Relaxed structures from a DFT study of these cases:
- an In vacancy with added H near the interface of amorphous Al2O3 on amorphous In3GaZn2O8
- an In vacancy near the interface of amorphous Al2O3 on amorphous In3GaZn2O8

They can include metastable forms and reference structures, such as a clean host or a free molecule. Learned potentials proposed many of the starting structures, and made any amorphous part.

A periodic cell (Al52Ga10HIn29O158Zn20, charge -2), relaxed in r2SCAN:
270
Lattice="11 0 0 0 11 0 0 0 26.1985" pbc="T T T"
O 7.54 9.445 0.23
O 0.377 10.121 0.182
In 8.312 3.493 0.302
In 2.55 3.778 0.588
O 5.595 7.113 0.604
Zn 3.558 0.397 0.762
Zn 6.91 0.194 0.854
O 9.259 5.188 0.977
O 5.945 3.159 1.138
Ga 5.748 5.22 1.051
In 3.515 7.47 1.086
In 9.396 9.146 1.122
O 1.359 7.767 1.156
O 3.863 5.231 1.392
In 0.115 6.064 1.42
Zn 0.037 2.513 1.562
O 9.172 2.286 1.729
O 3.274 9.722 1.714
O 3.269 2.096 1.872
Zn 1.337 9.75 1.952
O 1.028 4.052 2.252
O 9.416 7.511 2.425
O 5.838 0.143 2.454
O 0.835 0.878 2.545
O 8.824 10.573 2.572
Zn 8.463 5.723 2.679
In 5.306 2.152 2.826
O 6.536 5.632 2.756
O 3.961 7.31 3.142
Ga 2.317 1.633 3.44
Zn 4.128 5.24 3.401
Ga 10.316 0.176 3.486
Zn 8.857 2.761 3.563
O 0.567 6.582 3.604
O 0.211 9.507 3.597
In 4.298 9.54 3.551
O 7.132 2.036 3.959
O 9.433 4.546 4.021
Ga 10.155 7.766 4.144
O 3.587 0.502 4.214
O 4.71 3.595 4.191
O 6.165 8.988 4.188
In 7.264 10.776 4.21
In 0.641 4.513 4.314
Zn 2.322 7.206 4.276
In 6.424 6.943 4.571
O 9.945 1.49 4.663
O 1.742 2.662 4.846
O 2.652 5.371 4.789
O 8.518 7.179 5.04
O 2.955 8.819 5.165
Zn 1.161 9.529 5.353
In 6.303 2.949 5.681
O 6.822 5.062 5.739
O 8.761 10.192 5.681
O 10.824 8.163 5.879
Zn 4.251 0.629 6.033
O 6.335 0.622 6.009
In 8.947 5.053 6.073
In 3.138 4.042 6.218
O 0.109 4.946 6.304
O 5.175 7.066 6.263
Zn 1.196 1.652 6.469
In 9.094 1.038 6.614
O 4.463 2.49 6.604
O 8.136 3.033 6.813
O 1.182 10.728 6.81
In 8.844 8.482 6.967
Zn 0.382 6.675 7.088
In 3.929 8.417 7.134
Zn 5.849 5.632 7.369
O 10.628 2 7.468
O 9.327 6.482 7.64
O 4.237 10.462 7.564
O 2.076 2.96 7.681
O 1.827 7.868 7.817
In 6.358 10.966 8.046
O 4.15 4.867 8.069
O 7.152 8.93 8.154
Ga 0.936 9.548 8.182
O 8.327 0.664 8.611
In 3.937 2.737 8.723
O 10.217 9.085 8.684
O 5.927 2.017 8.854
In 7.822 2.869 8.941
In 0.314 3.055 9.023
O 6.763 5.115 9.067
O 4.332 8.21 9.237
Zn 8.622 5.783 9.285
O 9.482 4.034 9.689
Zn 2.443 7.553 9.755
O 1.717 9.831 9.838
O 3.113 1.286 10.014
In 3.799 10.252 9.977
In 4.883 5.456 10.117
O 5.805 10.649 10.086
In 6.696 8.66 10.192
O 1.732 3.7 10.338
Ga 10.277 8.191 10.338
O 10.569 1.499 10.485
O 0.614 6.964 10.466
O 8.599 7.343 10.465
In 8.882 0.161 10.733
Zn 1.25 0.568 10.655
O 4.567 3.455 10.731
Zn 5.869 1.872 10.91
O 7.845 2.032 11.001
O 3.245 6.329 11
O 6.045 6.962 11.43
Ga 2.957 2.77 11.547
In 1.478 5.355 11.575
O 10.296 9.581 11.609
In 9.456 3.109 11.796
O 7.528 9.873 11.791
H 5.285 7.269 11.96
Zn 8.043 6.439 12.114
O 4.03 9.731 12.07
O 1.966 1.369 12.278
O 8.049 4.611 12.547
O 10.908 4.383 12.578
Zn 5.775 10.573 12.591
O 5.278 1.496 12.725
O 2.772 4.13 12.831
O 9.97 1.414 13.272
Ga 10.079 8.942 13.337
O 8.679 7.657 13.478
In 2.7 9.171 13.515
Ga 0.809 1.26 13.639
Zn 3.681 5.403 13.822
O 0.704 8.09 13.784
O 3.53 7.319 14.027
Ga 5.779 2.413 14.194
Al 7.76 4.301 14.246
Al 0.171 4.178 14.292
O 5.721 4.305 14.333
O 1.339 10.683 14.399
O 7.632 2.535 14.489
O 6.255 10.255 14.529
In 7.245 8.477 14.68
O 0.865 2.665 14.81
O 1.276 5.388 14.876
O 9.456 9.879 14.855
O 9.559 4.477 15
In 9.067 1.11 15.172
Al 0.86 7.06 15.215
O 7.471 5.702 15.38
O 3.167 9.316 15.646
O 5.179 1.576 15.8
O 5.687 7.473 15.833
Al 5.715 5.471 15.879
O 3.95 5.672 15.868
Al 3.735 7.564 15.881
O 10.234 7.207 15.963
Al 6.038 0.007 16.114
Al 9.1 5.853 16.065
Al 1.828 10.379 16.107
O 2.866 3.386 16.418
Al 9.76 8.921 16.366
Al 2.301 5.111 16.513
O 2.011 7.051 16.528
Al 1.197 2.515 16.599
O 7.697 0.403 16.667
O 8.066 8.461 16.682
O 1.995 0.953 16.835
O 10.288 1.916 16.757
Al 4.444 2.809 16.921
O 0.338 9.614 16.902
O 5.708 4.093 17.124
O 0.482 4.156 17.152
O 5.511 9.775 17.279
Al 9.729 3.442 17.503
Al 6.47 8.062 17.466
O 8.914 5.053 17.61
O 7.958 2.835 17.877
O 4.056 7.699 17.868
O 6.694 6.308 18.031
Al 7.193 4.477 18.094
Al 7.855 1.145 18.278
O 2.492 5.218 18.334
Al 4.164 9.365 18.327
O 2.633 10.142 18.255
O 4.194 1.887 18.396
Al 0.875 9.522 18.636
Al 2.524 0.996 18.664
O 1.387 2.437 18.745
Al 2.715 6.896 18.738
Al 1.092 4.293 19.003
O 6.45 0.511 19.176
O 1.337 7.91 19.164
O 6.783 8.5 19.226
O 10.154 9.002 19.222
O 9.286 0.761 19.302
O 10.133 3.369 19.294
O 0.769 0.102 19.544
Al 10.852 1.741 19.517
O 0.017 5.648 19.506
Al 7.216 6.787 19.695
Al 5.043 1.472 19.922
O 7.474 4.66 19.901
Al 10.672 7.357 19.898
Al 9.392 4.964 19.988
O 8.918 6.757 20.066
O 4.537 9.344 20.14
Al 9.469 10.253 20.228
Al 6.379 9.938 20.285
O 3.33 0.827 20.395
O 3.445 6.727 20.404
O 1.872 4.202 20.804
O 5.853 2.794 20.912
O 5.938 6.367 20.883
O 7.972 10.13 21.076
Al 4.796 7.723 21.218
O 0.434 1.828 21.255
Al 6.109 4.612 21.268
Al 0.944 0.121 21.427
O 5.549 0.325 21.408
Al 2.941 5.446 21.491
Al 3.781 10.434 21.48
O 0.119 7.402 21.624
O 2.072 9.77 21.554
O 9.739 4.641 21.724
O 10.403 10.337 21.715
Al 1.385 3.039 22.031
O 6.143 8.731 21.962
O 4.345 4.544 22.148
Al 6.405 1.683 22.236
Al 1.692 8.092 22.36
Al 0.13 5.721 22.513
O 3.621 8.192 22.543
Al 7.554 9.452 22.648
O 8.103 2.107 22.681
O 1.918 6.247 22.684
O 7.133 4.734 22.808
Al 8.692 3.837 22.89
O 2.773 2.353 22.951
O 0.684 4.016 23.265
O 3.942 10.842 23.313
O 0.983 0.365 23.435
Al 10.472 9.953 23.422
Al 4.116 3.387 23.477
O 8.997 8.83 23.47
O 7.022 10.929 23.635
O 5.556 2.343 23.662
Al 2.62 0.832 23.863
O 0.75 8.749 23.857
O 10.169 5.942 23.983
O 5.005 6.35 24.094
Al 8.322 1.165 24.221
Al 6.558 5.682 24.217
Al 4.129 7.814 24.176
Al 5.365 10.706 24.369
O 9.787 0.255 24.548
O 9.272 3.507 24.539
Al 9.313 7.35 24.47
O 7.587 7.036 24.807
O 5.369 9.002 24.8
Al 10.976 4.082 24.866
Al 0.471 0.69 25.339
O 3.996 3.387 25.257
O 2.816 8.017 25.326
O 2.3 0.749 25.549
O 7.433 1.726 25.646
Al 5.656 2.559 25.589
O 6.589 4.541 25.567
Al 1.018 8.429 25.633
O 5.152 0.719 25.814
O 0.329 2.435 25.788
Al 6.564 8.141 25.799
O 1.045 5.02 25.945
O 10.242 7.84 25.876

A periodic cell (Al52Ga10HIn29O158Zn20, charge -2), relaxed in r2SCAN:
270
Lattice="11 0 0 0 11 0 0 0 26.1985" pbc="T T T"
O 7.531 9.447 0.232
O 0.365 10.123 0.175
In 8.3 3.487 0.308
In 2.544 3.788 0.595
O 5.581 7.114 0.59
Zn 3.543 0.41 0.762
Zn 6.895 0.194 0.854
Ga 5.741 5.223 1.05
O 9.246 5.184 0.97
O 5.943 3.162 1.139
In 3.505 7.476 1.085
O 1.35 7.767 1.146
In 9.387 9.146 1.128
O 3.858 5.235 1.397
In 0.103 6.064 1.412
Zn 0.035 2.51 1.561
O 9.17 2.282 1.732
O 3.271 9.731 1.712
O 3.267 2.102 1.877
Zn 1.335 9.756 1.942
O 1.026 4.054 2.244
O 9.42 7.5 2.416
O 5.831 0.14 2.456
O 0.843 0.887 2.551
O 8.825 10.57 2.585
O 6.532 5.641 2.749
Zn 8.462 5.709 2.685
In 5.306 2.151 2.833
O 3.966 7.32 3.136
Zn 4.15 5.248 3.41
Ga 10.322 0.178 3.488
Ga 2.325 1.637 3.456
In 4.31 9.559 3.544
Zn 8.867 2.751 3.573
O 0.576 6.581 3.594
O 0.214 9.507 3.577
O 7.14 2.02 3.957
O 9.443 4.54 4.016
Ga 10.156 7.762 4.133
O 3.608 0.521 4.231
O 4.726 3.598 4.195
O 6.17 8.993 4.2
In 7.272 10.779 4.238
In 0.659 4.515 4.307
Zn 2.328 7.214 4.263
In 6.438 6.946 4.575
O 9.964 1.488 4.674
O 2.673 5.386 4.803
O 1.764 2.678 4.86
O 8.525 7.178 5.032
O 2.961 8.831 5.15
Zn 1.164 9.539 5.333
In 6.331 2.938 5.685
O 6.844 5.05 5.726
O 8.768 10.199 5.709
O 10.825 8.177 5.854
O 6.333 0.62 6.031
Zn 4.272 0.654 6.061
In 8.964 5.033 6.078
In 3.16 4.073 6.244
O 0.128 4.941 6.287
O 5.182 7.048 6.261
Zn 1.222 1.696 6.5
In 9.159 1.032 6.647
O 4.492 2.531 6.632
O 8.171 3.007 6.8
O 1.171 10.759 6.775
Zn 0.388 6.679 7.047
In 8.862 8.473 6.978
In 3.923 8.412 7.107
Zn 5.881 5.615 7.363
O 10.666 2.031 7.519
O 9.366 6.473 7.622
O 4.254 10.457 7.572
O 2.115 3.003 7.719
O 1.802 7.876 7.769
Ga 0.949 9.575 8.15
In 6.396 10.928 8.072
O 4.208 4.915 8.168
O 7.178 8.892 8.18
O 8.363 0.647 8.628
O 10.259 9.068 8.682
In 3.989 2.785 8.758
O 5.949 1.969 8.885
In 7.854 2.869 8.938
O 6.909 4.986 8.968
In 0.369 3.078 9.09
O 4.217 8.188 9.199
Zn 8.703 5.777 9.293
O 9.536 4.025 9.726
Zn 2.448 7.558 9.705
O 1.719 9.883 9.8
In 3.81 10.251 9.938
O 3.16 1.323 10.038
O 5.831 10.543 10.108
In 5.129 5.457 10.18
In 6.797 8.59 10.249
Ga 10.389 8.197 10.343
O 1.795 3.807 10.382
O 10.612 1.515 10.516
O 8.772 7.309 10.479
O 0.772 6.997 10.551
Zn 1.302 0.596 10.67
In 8.928 0.17 10.766
O 4.633 3.497 10.762
Zn 5.896 1.86 10.911
O 7.865 2.027 11.001
O 3.374 6.378 11.129
O 6.193 6.88 11.28
Ga 3.004 2.819 11.578
O 10.351 9.583 11.616
In 1.495 5.374 11.732
In 9.443 3.131 11.826
H 3.764 6.975 11.796
O 7.586 9.87 11.836
O 3.954 9.684 12.034
Zn 7.959 6.411 12.071
O 1.982 1.427 12.292
Zn 5.741 10.489 12.518
O 10.9 4.383 12.638
O 8.055 4.592 12.588
O 5.226 1.396 12.659
O 2.84 4.187 12.867
O 9.959 1.411 13.266
Ga 10.045 8.906 13.312
O 8.659 7.61 13.478
In 2.66 9.145 13.509
Ga 0.799 1.269 13.625
O 0.674 8.061 13.79
Zn 3.998 5.279 13.899
O 3.501 7.25 13.999
Ga 5.738 2.308 14.121
O 5.67 4.164 14.148
Al 7.569 4.268 14.241
Al 0.105 4.162 14.358
O 1.317 10.681 14.379
O 7.581 2.481 14.488
O 6.206 10.262 14.509
In 7.242 8.516 14.623
O 0.842 2.653 14.821
O 9.431 9.861 14.828
O 1.241 5.361 14.906
O 9.494 4.422 15.072
In 9.048 1.106 15.159
Al 0.821 7.028 15.218
O 7.359 5.662 15.414
O 3.148 9.32 15.622
O 5.14 1.567 15.779
Al 3.711 7.581 15.84
O 4.034 5.708 15.944
O 5.673 7.606 15.87
O 10.189 7.176 15.97
Al 6.005 0.019 16.091
Al 9.022 5.83 16.055
Al 1.806 10.385 16.084
Al 5.769 5.745 16.34
Al 9.752 8.91 16.336
O 2.863 3.403 16.403
Al 2.329 5.13 16.488
O 2.01 7.051 16.498
Al 1.192 2.512 16.597
O 7.671 0.374 16.653
O 8.059 8.492 16.669
O 1.997 0.954 16.82
O 10.277 1.883 16.76
Al 4.438 2.811 16.9
O 0.322 9.609 16.883
O 0.451 4.136 17.154
O 5.698 4.08 17.191
O 5.475 9.835 17.309
Al 9.723 3.433 17.463
Al 6.475 8.219 17.456
O 8.854 5.037 17.624
O 7.965 2.775 17.864
O 6.594 6.331 17.941
O 4.021 7.715 17.875
Al 7.201 4.352 18.12
Al 7.849 1.092 18.268
O 2.469 5.225 18.316
Al 4.127 9.373 18.339
O 2.602 10.146 18.251
O 4.186 1.881 18.379
Al 0.846 9.527 18.622
Al 2.514 0.997 18.652
O 1.375 2.433 18.734
Al 2.685 6.902 18.732
Al 1.073 4.291 18.983
O 1.304 7.911 19.143
O 6.444 0.502 19.189
O 6.773 8.502 19.218
O 10.129 9.004 19.214
O 9.27 0.745 19.303
O 10.105 3.363 19.276
O 0.747 0.101 19.538
Al 10.832 1.737 19.5
O 0 5.648 19.489
Al 7.172 6.765 19.643
Al 5.029 1.47 19.911
O 7.429 4.673 19.877
Al 10.644 7.357 19.876
Al 9.378 4.963 19.955
O 8.881 6.749 20
O 4.521 9.344 20.143
Al 9.452 10.245 20.234
Al 6.36 9.937 20.3
O 3.318 0.828 20.383
O 3.408 6.734 20.402
O 1.849 4.201 20.791
O 5.899 6.367 20.841
O 5.834 2.798 20.902
O 7.955 10.121 21.082
O 0.414 1.828 21.242
Al 4.766 7.723 21.215
Al 6.066 4.617 21.267
Al 0.923 0.121 21.42
O 5.53 0.327 21.41
Al 2.908 5.447 21.484
O 2.054 9.773 21.546
Al 3.76 10.44 21.48
O 0.087 7.402 21.605
O 9.704 4.652 21.7
O 10.387 10.333 21.716
Al 1.362 3.04 22.02
O 6.125 8.725 21.955
O 4.318 4.549 22.14
Al 6.386 1.688 22.232
Al 1.665 8.093 22.351
Al 0.095 5.724 22.5
O 3.598 8.192 22.541
O 8.082 2.116 22.672
O 1.884 6.248 22.674
Al 7.532 9.451 22.654
O 7.108 4.745 22.793
O 2.751 2.361 22.948
Al 8.671 3.848 22.881
O 0.648 4.015 23.248
O 3.923 10.847 23.312
O 0.967 0.366 23.431
Al 10.452 9.953 23.423
Al 4.095 3.393 23.476
O 8.977 8.832 23.472
O 7.005 10.937 23.63
O 5.537 2.351 23.656
O 0.73 8.746 23.849
Al 2.601 0.839 23.861
O 10.134 5.943 23.967
O 4.989 6.355 24.075
Al 8.309 1.177 24.215
Al 6.54 5.686 24.215
Al 4.115 7.82 24.172
Al 5.348 10.715 24.368
O 9.769 0.259 24.541
O 9.249 3.504 24.529
Al 9.294 7.352 24.471
O 7.569 7.039 24.805
O 5.36 9.008 24.791
Al 10.957 4.07 24.861
Al 0.453 0.691 25.335
O 3.981 3.393 25.256
O 2.805 8.024 25.322
O 2.283 0.759 25.548
O 7.419 1.729 25.642
Al 5.645 2.57 25.587
O 6.571 4.538 25.558
Al 1.006 8.43 25.627
O 5.137 0.728 25.811
O 0.301 2.432 25.782
Al 6.552 8.148 25.797
O 1.029 5.014 25.933
O 10.229 7.841 25.872

A periodic cell (Al52Ga10HIn29O158Zn20, charge -2), relaxed in r2SCAN:
270
Lattice="11 0 0 0 11 0 0 0 26.1985" pbc="T T T"
O 7.533 9.442 0.233
O 0.37 10.123 0.182
In 8.306 3.487 0.304
In 2.546 3.779 0.594
O 5.589 7.11 0.599
Zn 3.547 0.405 0.761
Zn 6.902 0.191 0.854
O 9.254 5.183 0.972
O 5.944 3.156 1.143
Ga 5.745 5.218 1.052
In 3.511 7.471 1.082
In 9.392 9.15 1.123
O 1.355 7.766 1.153
O 3.86 5.23 1.396
In 0.111 6.061 1.423
Zn 0.04 2.506 1.567
O 9.174 2.282 1.727
O 3.274 9.729 1.715
O 3.273 2.096 1.878
Zn 1.337 9.757 1.946
O 1.029 4.049 2.256
O 9.422 7.505 2.416
O 5.843 0.138 2.461
O 0.849 0.877 2.557
O 8.828 10.573 2.578
Zn 8.463 5.721 2.677
In 5.306 2.148 2.836
O 6.535 5.635 2.756
O 3.973 7.315 3.134
Zn 4.141 5.244 3.405
Ga 10.319 0.177 3.494
Ga 2.332 1.632 3.453
In 4.316 9.557 3.541
Zn 8.863 2.768 3.558
O 0.573 6.576 3.602
O 0.212 9.505 3.584
O 7.14 2.032 3.958
O 9.441 4.552 4.019
Ga 10.158 7.766 4.133
O 3.631 0.528 4.232
O 4.725 3.6 4.201
O 6.169 8.998 4.216
In 7.275 10.781 4.227
In 0.656 4.507 4.322
Zn 2.329 7.207 4.253
In 6.431 6.946 4.576
O 9.961 1.509 4.656
O 2.664 5.38 4.797
O 1.77 2.671 4.854
O 8.523 7.186 5.03
O 2.969 8.824 5.138
Zn 1.167 9.528 5.331
In 6.336 2.966 5.678
O 6.836 5.069 5.748
O 8.797 10.208 5.67
O 10.829 8.171 5.861
O 6.385 0.64 6.053
Zn 4.309 0.671 6.056
In 8.956 5.071 6.07
In 3.181 4.072 6.238
O 0.114 4.934 6.31
O 5.191 7.054 6.267
Zn 1.251 1.652 6.473
In 9.112 1.062 6.607
O 4.517 2.531 6.647
O 8.174 3.044 6.812
O 1.284 10.727 6.779
In 8.871 8.5 6.962
Zn 0.386 6.675 7.073
In 3.915 8.406 7.088
Zn 5.865 5.63 7.4
O 10.688 1.924 7.495
O 9.349 6.502 7.626
O 4.293 10.461 7.564
O 2.115 2.979 7.687
O 1.811 7.875 7.769
O 4.168 4.918 8.121
In 6.407 10.96 8.106
O 7.198 8.941 8.168
Ga 0.961 9.569 8.154
O 8.358 0.692 8.609
O 10.246 9.135 8.678
In 3.975 2.828 8.773
O 5.928 1.976 8.931
In 7.812 2.914 8.935
In 0.345 3.076 9
O 6.842 5.037 9.038
O 4.245 8.2 9.177
Zn 8.674 5.792 9.285
O 9.531 4.035 9.674
Zn 2.465 7.478 9.693
O 1.749 9.897 9.794
In 3.826 10.27 9.797
O 3.2 1.31 10.045
In 6.84 8.597 10.223
O 5.818 10.514 10.178
O 1.775 3.677 10.342
In 4.996 5.577 10.253
Ga 10.364 8.206 10.32
O 0.663 6.938 10.393
O 10.642 1.536 10.493
O 8.729 7.34 10.457
Zn 1.319 0.603 10.649
In 8.998 0.195 10.675
O 4.61 3.536 10.784
Zn 5.917 2.024 10.966
O 7.886 2.041 10.987
O 3.249 6.356 11.06
O 6.157 6.98 11.34
Ga 2.993 2.777 11.571
In 1.498 5.346 11.558
O 10.405 9.58 11.604
In 9.477 3.138 11.779
O 7.717 9.916 11.774
H 4.232 8.591 11.924
Zn 7.922 6.423 12.055
O 3.953 9.52 12.052
O 2.036 1.334 12.31
O 8.054 4.591 12.537
Zn 6.061 10.669 12.506
O 10.927 4.399 12.57
O 5.31 1.46 12.724
O 2.769 4.114 12.861
O 9.983 1.43 13.257
Ga 9.993 8.939 13.295
O 8.625 7.642 13.444
Ga 0.815 1.279 13.627
In 2.542 9.171 13.597
Zn 3.64 5.465 13.776
O 0.626 8.093 13.815
O 3.436 7.352 14.053
Ga 5.771 2.401 14.21
Al 7.75 4.292 14.23
Al 0.156 4.184 14.287
O 5.716 4.283 14.322
O 1.322 10.713 14.443
O 7.624 2.52 14.488
O 6.243 10.225 14.481
In 7.175 8.401 14.655
O 0.852 2.673 14.809
O 9.439 9.89 14.832
O 1.251 5.391 14.887
O 9.54 4.479 14.988
In 9.068 1.1 15.156
Al 0.818 7.053 15.237
O 7.442 5.7 15.364
O 3.13 9.323 15.681
O 5.158 1.553 15.795
O 3.918 5.668 15.842
O 5.643 7.455 15.832
Al 5.681 5.446 15.854
Al 3.696 7.562 15.898
O 10.194 7.204 15.975
Al 9.068 5.846 16.059
Al 6.031 10.978 16.079
Al 1.801 10.387 16.165
Al 9.719 8.926 16.336
O 2.845 3.38 16.423
Al 2.283 5.105 16.51
O 1.978 7.046 16.547
O 7.68 0.392 16.65
Al 1.17 2.521 16.597
O 8.024 8.46 16.652
O 10.267 1.916 16.75
O 1.968 0.969 16.859
Al 4.42 2.792 16.921
O 0.293 9.617 16.914
O 5.681 4.085 17.112
O 0.457 4.151 17.16
O 5.487 9.765 17.258
Al 9.701 3.434 17.507
Al 6.445 8.053 17.461
O 8.883 5.042 17.599
O 7.928 2.825 17.873
O 4.029 7.698 17.869
O 6.673 6.303 18.029
Al 7.166 4.47 18.089
O 2.597 10.14 18.246
Al 7.83 1.132 18.265
O 2.474 5.214 18.333
Al 4.138 9.369 18.316
O 4.171 1.881 18.401
Al 0.835 9.517 18.649
Al 2.495 1.002 18.681
Al 2.685 6.894 18.737
O 1.361 2.442 18.768
Al 1.074 4.293 19.006
O 6.426 0.5 19.169
O 1.31 7.908 19.171
O 6.763 8.497 19.219
O 10.128 8.998 19.245
O 9.262 0.757 19.297
O 10.096 3.363 19.297
Al 10.825 1.743 19.529
O 10.993 5.643 19.507
O 0.746 0.103 19.552
Al 7.194 6.782 19.691
Al 5.024 1.464 19.924
O 7.451 4.654 19.898
Al 10.646 7.351 19.907
Al 9.368 4.957 19.994
O 8.895 6.749 20.07
O 4.514 9.343 20.13
Al 9.446 10.257 20.236
Al 6.359 9.933 20.281
O 3.308 0.822 20.4
O 3.422 6.726 20.403
O 1.851 4.206 20.81
O 5.835 2.787 20.913
O 5.916 6.362 20.879
O 7.948 10.13 21.078
Al 4.776 7.72 21.21
O 0.41 1.829 21.265
Al 6.09 4.606 21.267
Al 0.923 0.122 21.437
O 5.529 0.319 21.406
Al 2.925 5.446 21.495
Al 3.761 10.425 21.483
O 0.1 7.395 21.631
O 2.049 9.768 21.556
O 9.723 4.638 21.729
O 10.379 10.342 21.724
Al 1.37 3.039 22.035
O 6.124 8.727 21.953
O 4.33 4.541 22.148
Al 6.389 1.675 22.236
Al 1.674 8.09 22.361
Al 0.117 5.717 22.519
O 3.608 8.198 22.538
Al 7.533 9.447 22.646
O 8.087 2.103 22.68
O 1.906 6.249 22.689
O 7.117 4.731 22.806
Al 8.675 3.832 22.892
O 2.76 2.353 22.952
O 0.673 4.016 23.27
O 3.927 10.839 23.316
O 0.971 0.365 23.439
Al 10.451 9.947 23.427
Al 4.103 3.384 23.479
O 8.977 8.825 23.47
O 7.007 10.929 23.632
O 5.543 2.338 23.663
Al 2.607 0.833 23.864
O 0.734 8.748 23.857
O 10.16 5.938 23.992
O 4.993 6.351 24.089
Al 8.309 1.163 24.22
Al 6.544 5.679 24.216
Al 4.119 7.817 24.171
Al 5.351 10.707 24.37
O 9.259 3.503 24.538
Al 9.302 7.346 24.473
O 9.772 0.251 24.551
O 7.576 7.03 24.807
O 5.363 9.001 24.795
Al 10.962 4.085 24.871
Al 0.458 0.692 25.338
O 3.987 3.385 25.26
O 2.809 8.023 25.323
O 2.288 0.756 25.551
O 7.423 1.723 25.646
Al 5.649 2.561 25.591
O 6.576 4.535 25.565
Al 1.01 8.429 25.633
O 5.143 0.718 25.817
O 0.312 2.435 25.79
Al 6.557 8.14 25.797
O 1.039 5.018 25.948
O 10.232 7.845 25.874
